Relaxed structures: R-3c AlF3(10-14) on Pm-3m KZnF3(110)

2 cells of AlF3(10-14) on 3 of KZnF3(110), with [20-2-1] along [1-11]; the film is strained by +3.0% and +0.9% in the plane and −1.1% along its normal. The learned potential PET-MAD placed the film on the substrate, for up to three pairs of terminations. DFT then relaxed up to 6 Å on each side of the interface, with the rest of the substrate held and the rest of the film rigid, and the same atoms of each slab alone.

The strained slab of R-3c AlF3(10-14) alone (32 Al and 96 F atoms), relaxed in r2SCAN+rVV10:
128
Lattice="4.0344 5.7055 0 -8.0688 5.7055 0 0 0 33.6" pbc="T T F"
F -0.535 3.283 6.633
F 2.15 5.649 6.643
F -4.803 6.237 6.715
F -1.705 8.322 6.723
Al -0.128 3.146 8.21
Al -4.2 6.021 8.22
Al 1.871 6.009 8.212
Al -2.125 8.832 8.219
F -4.813 4.321 8.343
F -3.528 7.692 8.343
F -0.795 1.471 8.366
F 0.51 4.827 8.368
F 1.322 2.566 9.069
F -2.732 5.438 9.059
F 0.839 7.183 9.07
F -3.164 10.024 9.062
F -1.193 3.538 9.577
F 2.595 5.139 9.583
F -5.205 6.375 9.628
F -1.458 8.01 9.632
F -3.463 3.503 10.635
Al -2.101 4.686 10.595
F -0.717 5.838 10.628
F -7.493 6.351 10.623
Al -6.132 7.537 10.611
Al -0.055 7.518 10.613
F -4.749 8.693 10.633
Al -4.085 10.369 10.595
F 0.943 2.977 11.577
F -3.091 5.829 11.578
F 1.36 6.97 11.577
F -2.676 9.818 11.575
F -1.404 3.897 12.072
F 3.01 5.055 12.075
F -5.446 6.752 12.089
F -1.019 7.905 12.092
F -0.643 1.662 13.073
Al 0 3.345 13.074
F -4.678 4.514 13.073
F 0.642 5.032 13.066
Al -4.035 6.198 13.074
Al 2.018 6.197 13.072
F -3.392 7.885 13.066
Al -2.017 9.049 13.072
F 1.42 2.804 14.061
F -2.614 5.656 14.061
F 1.032 7.344 14.063
F -3.002 10.197 14.063
F 2.697 5.423 14.549
F -1.337 8.276 14.549
F -0.957 3.73 14.551
F -4.991 6.582 14.551
F -3.309 3.723 15.533
Al -1.934 4.888 15.539
F -0.56 6.058 15.54
F -7.344 6.576 15.533
Al -5.968 7.74 15.539
Al 0.083 7.742 15.541
F -4.594 8.911 15.54
Al -3.951 10.595 15.541
F 1.115 3.183 16.529
F -2.919 6.035 16.529
F 1.504 7.2 16.528
F -2.531 10.053 16.528
F -1.254 4.114 17.015
F 3.16 5.273 17.018
F -5.289 6.967 17.015
F -0.874 8.126 17.018
F -0.477 1.897 18.006
Al 0.166 3.58 18.007
F -4.511 4.75 18.006
F 0.808 5.267 17.999
Al -3.868 6.433 18.007
Al 2.184 6.431 18.005
F -3.226 8.12 17.999
Al -1.85 9.284 18.005
F 1.587 3.039 18.994
F -2.448 5.891 18.994
F 1.198 7.579 18.996
F -2.836 10.432 18.996
F -0.791 3.965 19.484
F 2.863 5.658 19.482
F -4.825 6.817 19.484
F -1.171 8.511 19.482
F -3.143 3.958 20.465
Al -1.767 5.123 20.472
F -0.394 6.294 20.473
F -7.178 6.811 20.465
Al -5.802 7.975 20.472
Al 0.249 7.977 20.473
F -4.428 9.146 20.473
Al -3.785 10.83 20.473
F -2.365 1.759 21.491
F 1.273 3.419 21.458
F -6.399 4.611 21.491
F -2.761 6.271 21.458
F -1.11 4.351 21.962
F 3.319 5.49 21.961
F -5.144 7.204 21.962
F -0.716 8.343 21.961
F -0.305 2.102 22.925
Al 0.305 3.805 22.934
F -4.34 4.955 22.925
F 0.956 5.496 22.894
Al 2.348 6.642 22.948
Al -3.73 6.657 22.934
F -3.078 8.348 22.894
Al -1.686 9.495 22.948
F -2.589 2.085 23.99
F 1.693 3.326 23.955
F -6.624 4.938 23.99
F -2.341 6.179 23.955
F -0.606 4.149 24.458
F 2.967 5.889 24.474
F -4.64 7.002 24.458
F -1.067 8.742 24.474
F -2.997 4.157 25.198
F -0.263 6.495 25.179
F -7.031 7.01 25.198
F -4.297 9.348 25.179
Al -1.626 5.31 25.33
Al -5.661 8.163 25.33
Al 0.372 8.184 25.366
Al -3.662 11.036 25.366
F -1.813 5.549 26.942
F -5.847 8.402 26.942
F 0.62 8.086 26.992
F -3.414 10.938 26.992
